Relaxed structures: P63/mmc Co(0001) on P63mc AlN(0001)A

7 cells of Co(0001) on 4 of AlN(0001)A, with [1-540] along [11-20]; the film is strained by −4.9% and −4.9% in the plane and +5.4% along its normal. The learned potential PET-MAD placed the film on the substrate, for up to three pairs of terminations. DFT then relaxed up to 6 Å on each side of the interface, with the rest of the substrate held and the rest of the film rigid, and the same atoms of each slab alone.

The interface (Al36Co42N36), relaxed in r2SCAN+rVV10:
114
Lattice="6.2031 0 0 -3.1016 5.3721 0 0 0 48" pbc="T T F"
N 1.55 0.866 7.271
N -0.026 3.592 7.27
N 3.122 3.594 7.268
Al -1.552 4.475 7.717
Al 0.213 1.912 7.804
Al 2.885 1.915 7.803
Al 1.548 4.227 7.803
N -0.023 1.776 9.658
N 3.123 1.777 9.657
N -1.551 4.476 9.686
N 1.55 4.501 9.657
Al 1.55 0.866 10.232
Al -0.026 3.595 10.232
Al 3.126 3.595 10.232
Al 4.651 0.894 10.258
N 1.551 0.895 12.129
N 4.652 0.895 12.129
N 0 3.581 12.129
N 3.102 3.581 12.129
Al 0 1.791 12.718
Al 3.102 1.791 12.718
Al -1.551 4.477 12.718
Al 1.551 4.477 12.718
N 0 1.791 14.615
N 3.102 1.791 14.615
N -1.551 4.477 14.615
N 1.551 4.477 14.615
Al 1.551 0.895 15.203
Al 4.652 0.895 15.203
Al 0 3.581 15.203
Al 3.102 3.581 15.203
N 1.551 0.895 17.101
N 4.652 0.895 17.101
N 0 3.581 17.101
N 3.102 3.581 17.101
Al 0 1.791 17.689
Al 3.102 1.791 17.689
Al -1.551 4.477 17.689
Al 1.551 4.477 17.689
N 0 1.791 19.587
N 3.102 1.791 19.587
N -1.551 4.477 19.587
N 1.551 4.477 19.587
Al 1.551 0.895 20.175
Al 4.652 0.895 20.175
Al 0 3.581 20.175
Al 3.102 3.581 20.175
N 1.551 0.895 22.073
N 4.652 0.895 22.073
N 0 3.581 22.073
N 3.102 3.581 22.073
Al 0 1.791 22.661
Al 3.102 1.791 22.661
Al -1.551 4.477 22.661
Al 1.551 4.477 22.661
N 0.001 1.789 24.579
N 3.105 1.797 24.556
N -1.558 4.475 24.557
N 1.556 4.471 24.556
Al 1.569 0.889 25.14
Al 4.639 0.883 25.141
Al -0.002 3.599 25.14
Al 3.102 3.58 25.168
N 1.58 0.889 27.035
N 4.636 0.873 27.036
N -0.009 3.608 27.033
N 3.102 3.58 27.095
Al 0.002 1.791 27.476
Al 3.118 1.778 27.709
Al -1.547 4.493 27.707
Al 1.533 4.469 27.71
N 0.003 1.797 29.295
Co 3.099 3.594 30.136
Co 2.684 1.281 30.292
Co -0.893 4.392 30.284
Co 1.304 5.11 30.281
Co 0.453 0.465 30.424
Co 4.817 2.082 30.421
Co 0.927 2.865 30.422
Co 3.101 0.016 32.428
Co 5.303 0.787 32.441
Co 1.333 1.536 32.443
Co 3.522 2.325 32.432
Co -0.432 3.097 32.441
Co 1.79 3.87 32.43
Co -2.209 4.597 32.437
Co 0.438 0.522 34.481
Co 2.662 1.292 34.482
Co 4.871 2.063 34.479
Co 0.888 2.826 34.479
Co 3.099 3.595 34.492
Co -0.891 4.367 34.483
Co 1.325 5.125 34.482
Co 3.1 0.015 36.561
Co 5.315 0.782 36.561
Co 1.328 1.55 36.561
Co 3.543 2.317 36.561
Co -0.445 3.084 36.561
Co 1.771 3.852 36.561
Co -2.217 4.619 36.561
Co 0.441 0.526 38.671
Co 2.657 1.294 38.671
Co 4.872 2.061 38.671
Co 0.884 2.829 38.671
Co 3.1 3.596 38.671
Co -0.888 4.364 38.671
Co 1.328 5.131 38.671
Co 3.1 0.015 40.781
Co 5.315 0.782 40.781
Co 1.328 1.55 40.781
Co 3.543 2.317 40.781
Co -0.445 3.084 40.781
Co 1.771 3.852 40.781
Co -2.217 4.619 40.781

The strained slab of P63/mmc Co(0001) alone (Co42), relaxed in r2SCAN+rVV10:
42
Lattice="6.2031 0 0 -3.1016 5.3721 0 0 0 24" pbc="T T F"
Co 0.444 0.508 6.889
Co 2.659 1.276 6.889
Co 4.875 2.043 6.889
Co 0.887 2.811 6.889
Co 3.102 3.578 6.889
Co -0.885 4.346 6.889
Co 1.33 5.113 6.889
Co 3.106 0.001 8.906
Co 5.322 0.768 8.906
Co 1.334 1.536 8.906
Co 3.549 2.303 8.906
Co -0.439 3.071 8.906
Co 1.777 3.838 8.906
Co -2.211 4.606 8.906
Co 0.45 0.514 10.998
Co 2.666 1.282 10.998
Co 4.881 2.049 10.998
Co 0.893 2.817 10.998
Co 3.109 3.584 10.998
Co -0.879 4.351 10.998
Co 1.336 5.119 10.998
Co 3.11 0.005 13.055
Co 5.325 0.773 13.055
Co 1.338 1.54 13.055
Co 3.553 2.308 13.055
Co -0.435 3.075 13.055
Co 1.781 3.843 13.055
Co -2.207 4.61 13.055
Co 0.452 0.517 15.165
Co 2.667 1.285 15.165
Co 4.882 2.052 15.165
Co 0.895 2.82 15.165
Co 3.11 3.587 15.165
Co -0.878 4.354 15.165
Co 1.338 5.122 15.165
Co 3.11 0.005 17.275
Co 5.325 0.773 17.275
Co 1.338 1.54 17.275
Co 3.553 2.308 17.275
Co -0.435 3.075 17.275
Co 1.781 3.843 17.275
Co -2.207 4.61 17.275

The interface (Al36Co42N36), relaxed in r2SCAN+rVV10:
114
Lattice="6.2031 0 0 -3.1016 5.3721 0 0 0 48" pbc="T T F"
Al 4.652 2.683 7.088
N 4.652 1.018 7.929
N -0.111 3.517 7.932
N 3.21 3.516 7.931
N 1.548 0.893 8.173
Al 1.549 4.474 8.331
Al 0.085 1.739 8.689
Al 3.015 1.738 8.689
Al -1.552 4.575 8.689
N 1.549 4.475 10.346
N -0.009 1.795 10.553
N 3.11 1.794 10.553
N -1.552 4.465 10.553
Al 1.55 0.893 11.106
Al 4.651 0.88 11.089
Al 0.01 3.589 11.089
Al 3.088 3.586 11.087
N 1.551 0.895 12.983
N 4.652 0.895 12.983
N 0 3.581 12.983
N 3.102 3.581 12.983
Al 0 1.791 13.571
Al 3.102 1.791 13.571
Al -1.551 4.477 13.571
Al 1.551 4.477 13.571
N 0 1.791 15.469
N 3.102 1.791 15.469
N -1.551 4.477 15.469
N 1.551 4.477 15.469
Al 1.551 0.895 16.057
Al 4.652 0.895 16.057
Al 0 3.581 16.057
Al 3.102 3.581 16.057
N 1.551 0.895 17.955
N 4.652 0.895 17.955
N 0 3.581 17.955
N 3.102 3.581 17.955
Al 0 1.791 18.543
Al 3.102 1.791 18.543
Al -1.551 4.477 18.543
Al 1.551 4.477 18.543
N 0 1.791 20.441
N 3.102 1.791 20.441
N -1.551 4.477 20.441
N 1.551 4.477 20.441
Al 1.551 0.895 21.029
Al 4.652 0.895 21.029
Al 0 3.581 21.029
Al 3.102 3.581 21.029
N 1.551 0.895 22.926
N 4.652 0.895 22.926
N 0 3.581 22.926
N 3.102 3.581 22.926
Al -0.006 1.795 23.511
Al 3.108 1.794 23.511
Al -1.552 4.47 23.51
Al 1.551 4.477 23.509
N -0.006 1.801 25.401
N 3.116 1.792 25.401
N -1.555 4.465 25.401
N 1.553 4.477 25.389
Al 1.552 0.895 25.916
Al 4.661 0.874 26.009
Al 0.017 3.599 26.006
Al 3.081 3.586 26.008
N 1.552 0.895 27.786
N 4.672 0.906 27.899
N -0.014 3.594 27.895
N 3.104 3.56 27.898
Al 0.026 1.803 28.365
Al 3.1 1.764 28.364
Al -1.57 4.492 28.367
Co 1.55 4.473 28.914
Co 5.021 1.29 30.548
Co 3.258 3.067 30.552
Co -0.526 3.701 30.562
Co 2.874 0.567 30.67
Co 1.174 2.202 30.665
Co -2.498 5.285 30.668
Co 5.51 0.117 32.615
Co 1.552 0.898 32.636
Co 3.756 1.68 32.619
Co -0.227 2.415 32.624
Co 1.998 3.233 32.612
Co -1.976 3.971 32.627
Co 0.25 4.716 32.619
Co 2.883 0.635 34.68
Co 5.094 1.407 34.688
Co 1.108 2.177 34.679
Co 3.324 2.939 34.687
Co -0.666 3.706 34.688
Co 1.552 4.475 34.731
Co -2.441 5.242 34.679
Co 5.536 0.127 36.744
Co 1.549 0.894 36.744
Co 3.764 1.662 36.744
Co -0.224 2.429 36.744
Co 1.992 3.197 36.744
Co -1.996 3.964 36.744
Co 0.219 4.732 36.744
Co 2.878 0.639 38.854
Co 5.093 1.406 38.854
Co 1.106 2.173 38.854
Co 3.321 2.941 38.854
Co -0.667 3.708 38.854
Co 1.549 4.476 38.854
Co -2.439 5.243 38.854
Co 5.536 0.127 40.964
Co 1.549 0.894 40.964
Co 3.764 1.662 40.964
Co -0.224 2.429 40.964
Co 1.992 3.197 40.964
Co -1.996 3.964 40.964
Co 0.219 4.732 40.964
